Relaxed structures: Im-3m Ta(110) on R-3m Ba3As2O8(01-12)

6 cells of Ta(110) on 1 of Ba3As2O8(01-12), with [1-1-1] along [2-1-10]; the film is strained by +0.8% and −3.2% in the plane and +1.5% along its normal. The learned potential PET-MAD placed the film on the substrate, for up to three pairs of terminations. DFT then relaxed up to 6 Å on each side of the interface, with the rest of the substrate held and the rest of the film rigid, and the same atoms of each slab alone.

The interface (As8Ba12O32Ta30), relaxed in r2SCAN+rVV10:
82
Lattice="5.7519 0 0 0 7.8091 0 0 0 43.2" pbc="T T F"
O 5.748 6.041 6.862
Ba 2.874 5.348 7.38
O 5.743 1.013 7.643
As 5.748 7.21 8.079
O 1.447 3.78 8.944
O 4.304 3.78 8.944
Ba 2.877 1.481 9.101
O 1.406 6.942 9.056
O 4.342 6.939 9.061
As 0 3.589 9.813
O 0.002 2.083 10.587
Ba 2.877 5.319 10.927
O 5.75 4.791 11.031
O 2.876 0.257 11.476
Ba 0.001 7.519 11.609
O 2.877 2.972 11.967
As 2.876 1.452 12.688
O 1.488 5.877 13.393
O 4.264 5.877 13.393
Ba 0 3.573 13.527
O 1.488 1.268 13.66
O 4.264 1.268 13.66
As 2.876 5.693 14.365
O 2.876 4.159 15.086
Ba 0 7.438 15.38
O 2.876 6.899 15.569
O 0 2.364 15.993
Ba 2.876 1.825 16.182
O 0 5.104 16.476
As 0 3.571 17.197
O 1.388 0.186 17.901
O 4.364 0.186 17.901
Ba 2.876 5.691 18.035
O 1.388 3.387 18.169
O 4.364 3.387 18.169
As 0 0.002 18.873
O 5.747 6.266 19.543
Ba 2.881 1.707 19.949
O 5.743 1.168 20.113
O 2.902 4.447 20.475
Ba 0.018 3.947 20.599
O 2.801 7.195 21.015
As 2.869 5.647 21.688
O 1.481 2.284 22.437
O 1.44 5.41 22.548
O 4.318 5.48 22.529
Ba 0.098 7.707 22.639
O 4.174 1.981 22.704
As 2.726 2.06 23.568
Ba 5.67 3.951 24.127
O 2.25 0.692 24.477
O 2.826 3.404 24.622
Ta 2.072 0.672 26.613
Ta 2.871 3.344 26.726
Ta 4.907 0.673 27.026
Ta 3.964 5.912 27.046
Ta 1.095 5.914 27.097
Ta 0.033 3.269 27.219
Ta 1.069 1.964 29.318
Ta 3.931 1.994 29.278
Ta 1.998 4.577 29.312
Ta 0.088 7.205 29.325
Ta 2.972 7.21 29.273
Ta 4.871 4.62 29.352
Ta 2.009 0.689 31.666
Ta 4.885 0.689 31.666
Ta 0.091 3.292 31.666
Ta 2.967 3.292 31.666
Ta 1.05 5.895 31.666
Ta 3.926 5.895 31.666
Ta 1.053 1.993 34.054
Ta 3.929 1.993 34.054
Ta 2.012 4.596 34.054
Ta 4.888 4.596 34.054
Ta 0.094 7.199 34.054
Ta 2.97 7.199 34.054
Ta 2.015 0.694 36.3
Ta 4.891 0.694 36.3
Ta 0.098 3.297 36.3
Ta 2.974 3.297 36.3
Ta 1.056 5.9 36.3
Ta 3.932 5.9 36.3

The strained slab of Im-3m Ta(110) alone (Ta30), relaxed in r2SCAN+rVV10:
30
Lattice="5.7519 0 0 0 7.8091 0 0 0 22.4" pbc="T T F"
Ta 1.986 0.647 6.594
Ta 4.862 0.647 6.594
Ta 0.069 3.25 6.594
Ta 2.945 3.251 6.594
Ta 1.027 5.853 6.594
Ta 3.903 5.853 6.594
Ta 1.027 1.948 8.86
Ta 3.903 1.948 8.86
Ta 1.986 4.551 8.861
Ta 4.862 4.552 8.861
Ta 0.068 7.155 8.86
Ta 2.944 7.154 8.86
Ta 1.986 0.646 11.201
Ta 4.862 0.646 11.201
Ta 0.068 3.249 11.201
Ta 2.944 3.249 11.201
Ta 1.027 5.853 11.201
Ta 3.903 5.853 11.201
Ta 1.03 1.951 13.589
Ta 3.906 1.951 13.589
Ta 1.988 4.554 13.589
Ta 4.864 4.554 13.589
Ta 0.071 7.157 13.589
Ta 2.947 7.157 13.589
Ta 1.992 0.652 15.835
Ta 4.868 0.652 15.835
Ta 0.074 3.255 15.835
Ta 2.95 3.255 15.835
Ta 1.033 5.858 15.835
Ta 3.909 5.858 15.835
